Relaxed surfaces of SiS2F12 (R-3)

Miller indices refer to the conventional cell with roughly a = 5.6 Å, c = 23.3 Å. A slab's termination, or an adsorbate's site, needn't be the most stable one. Unless it was free, the lattice is the bulk crystal's, which may come from another functional.

A (0001) slab (24 F, 4 S and 2 Si atoms), relaxed in r2SCAN+rVV10:
30
Lattice="5.4205 0 0 -2.7102 4.6942 0 0 0 26.8559" pbc="T T F"
F 2.284 0.325 6.85
F 3.997 1.816 6.85
F 1.849 2.553 6.85
S 2.71 1.565 7.676
F 0.6 1.25 8.639
F -1.927 3.55 8.639
F 1.328 4.589 8.639
Si 0 0 9.613
F 1.382 0.106 10.587
F 4.638 1.144 10.587
F 2.111 3.444 10.587
S 0 3.129 11.544
F 0.862 2.141 12.369
F -1.287 2.877 12.369
F 0.425 4.37 12.369
F 1.287 0.252 14.487
F 4.558 0.988 14.487
F 2.285 3.453 14.487
S 0 0 15.311
F 0.783 1.986 16.269
F -1.382 3.023 16.269
F 0.599 4.379 16.269
Si 0 3.129 17.243
F -0.6 1.879 18.217
F 1.382 3.235 18.217
F -0.783 4.274 18.217
S 2.71 1.565 19.18
F 3.571 0.576 20.006
F 1.424 1.314 20.006
F 3.136 2.805 20.006

A (10-14) slab (36 F, 6 S and 3 Si atoms), relaxed in r2SCAN+rVV10 with the first 15 atoms held:
45
Lattice="5.4205 0 0 0 9.8656 0 0 0 23.9796" pbc="T T F"
F 1.926 3.006 10.489
F 0.425 5.313 10.492
F 4.092 3.663 11.288
F 3.308 1.432 11.641
F 4.133 6.261 11.646
F 4.558 9.094 11.764
S 0 0.493 12.005
Si 2.71 2.978 11.99
S 0 5.463 11.975
F 0.862 6.728 12.216
F 2.113 4.524 12.339
F 1.287 9.561 12.333
F 1.328 2.294 12.691
F 4.995 0.643 13.487
F 3.495 2.95 13.491
F 2.944 1.507 7.004
F 4.728 8.959 7.016
F 0.506 1.011 7.807
F 1.756 3.214 7.935
F 1.537 8.71 7.911
F 1.578 6.264 7.961
S 2.565 1.98 8.419
S 2.834 7.083 8.361
Si 5.419 9.392 8.433
F 3.864 2.785 8.656
F 3.634 5.775 8.69
F 3.99 0.205 9.037
F 4.973 7.892 9.124
F 2.444 7.372 9.811
F 0.794 9.778 9.89
F 4.627 6.044 14.09
F 2.976 8.45 14.168
F 1.43 5.751 14.942
F 0.447 7.93 14.855
F 1.786 0.181 15.289
F 1.557 3.171 15.324
Si 0.001 6.43 15.547
S 2.855 3.976 15.56
S 2.586 8.739 15.618
F 3.665 2.742 16.045
F 3.843 9.558 16.019
F 3.884 7.112 16.069
F 4.914 4.946 16.173
F 2.476 4.45 16.975
F 0.693 6.862 16.963

A (01-18) slab (60 F, 10 S and 5 Si atoms), relaxed in r2SCAN+rVV10:
75
Lattice="5.4205 0 0 0 14.6579 0 0 0 25.9668" pbc="T T F"
F 2.438 0.824 6.515
F 1.938 12.564 6.98
F 4.153 4.79 7.054
F 4.046 11.798 7.376
S 2.73 4.998 7.888
F 3.05 6.539 7.934
Si 2.86 1.038 8.03
F 3.76 14.256 7.982
F 1.993 2.425 8.165
F 2.268 10.656 8.192
S 2.78 12.114 8.199
F 4.214 1.8 8.511
F 1.42 5.319 8.896
F 3.5 4.546 9.173
F 0.609 12.485 9.211
F 2.026 0.373 9.278
F 4.571 8.69 9.306
F 1.287 8.05 9.703
F 4.06 11.317 9.944
F 0.457 2.323 10.422
F 4.98 6.749 10.426
S 5.405 0.85 10.494
S 5.412 8.224 10.522
F 0.82 10.463 10.486
Si 0.033 11.929 10.694
F 4.638 13.443 10.906
F 4.101 1.182 11.258
F 3.279 8.475 11.504
F 1.387 12.573 11.47
F 1.836 4.707 11.609
F 0.847 0.532 11.73
F 3.989 4.061 11.967
F 1.309 7.314 12.231
F 4.844 11.419 12.184
F 2.28 2.755 12.685
F 3.484 6.405 12.701
S 2.698 4.253 12.801
Si 2.71 7.893 12.983
S 2.722 11.534 13.165
F 1.936 9.382 13.266
F 3.14 13.032 13.281
F 4.112 8.473 13.736
F 0.577 4.368 13.783
F 1.432 11.726 14
F 4.573 0.597 14.237
F 3.585 11.08 14.357
F 4.033 3.214 14.497
F 2.141 7.312 14.463
F 1.319 14.605 14.709
F 0.783 2.344 15.061
Si 5.387 3.858 15.273
S 0.008 7.563 15.445
S 0.016 0.279 15.473
F 4.6 5.324 15.481
F 0.441 9.038 15.541
F 4.964 13.464 15.545
F 1.361 4.47 16.023
F 4.133 7.737 16.264
F 3.394 0.756 16.688
F 0.849 7.096 16.661
F 4.811 3.302 16.756
F 1.921 11.241 16.794
F 4 10.468 17.071
F 1.206 13.987 17.456
S 2.641 3.673 17.767
F 3.152 5.131 17.774
F 3.427 13.361 17.801
Si 2.56 0.091 17.936
F 1.66 1.531 17.984
F 2.37 9.248 18.033
S 2.691 10.789 18.079
F 1.374 3.989 18.59
F 1.267 10.997 18.913
F 3.483 3.223 18.987
F 2.983 0.305 19.452

A (10-17) slab (48 F, 8 S and 4 Si atoms), relaxed in r2SCAN+rVV10 with the first 26 atoms held:
60
Lattice="5.4205 0 0 -2.7102 13.3465 0 0 0 25.9184" pbc="T T F"
F 1.382 0.468 10.757
F 3.572 3.67 10.816
S 2.71 2.387 10.928
F 2.285 7.654 11.012
F 4.823 1.583 11.533
Si 0 0 11.618
F -2.113 11.764 11.703
F 0.425 5.692 12.224
S 0 10.959 12.308
F -0.862 9.677 12.42
F 1.328 12.879 12.479
F 1.926 3.471 12.848
F 1.287 10.281 12.841
F 0.784 0.381 13.07
F -1.287 6.918 13.078
F 4.092 4.32 13.439
F 0.862 7.522 13.498
S 0 6.24 13.61
F -0.425 11.506 13.694
F 2.113 5.435 14.216
Si 2.71 3.852 14.3
F 3.308 2.27 14.385
F 3.135 9.545 14.907
S 0 1.465 14.99
F 4.558 0.183 15.102
F 1.328 3.385 15.161
F 3.063 11.326 6.828
F -0.904 8.973 7.626
F 1.358 12.583 7.676
F 1.268 9.978 8.018
F -1.902 13.148 8.102
S 2.634 11.88 8.202
Si -0.056 9.483 8.925
F -0.723 11.031 8.888
F 0.652 7.927 9.097
F 3.136 1.844 9.542
F 1.935 5.912 9.558
S 2.748 7.254 9.607
F -1.389 8.959 9.95
F 4.028 6.492 10.063
F 1.921 12.966 10.172
F 1.424 3.069 10.394
F 0.759 9.913 10.363
F 1.286 0.784 15.525
F -0.759 7.286 15.555
F 3.5 4.233 15.746
F 1.392 10.706 15.856
F 1.389 8.24 15.968
S 2.672 9.945 16.312
F 4.995 2.008 16.376
F -1.935 11.287 16.361
F -0.652 9.272 16.822
F 0.723 6.168 17.031
Si 0.056 7.716 16.994
S 2.786 5.319 17.716
F 1.902 4.051 17.817
F -1.268 7.221 17.901
F 4.062 4.616 18.243
F 0.904 8.226 18.292
F 2.357 5.873 19.09
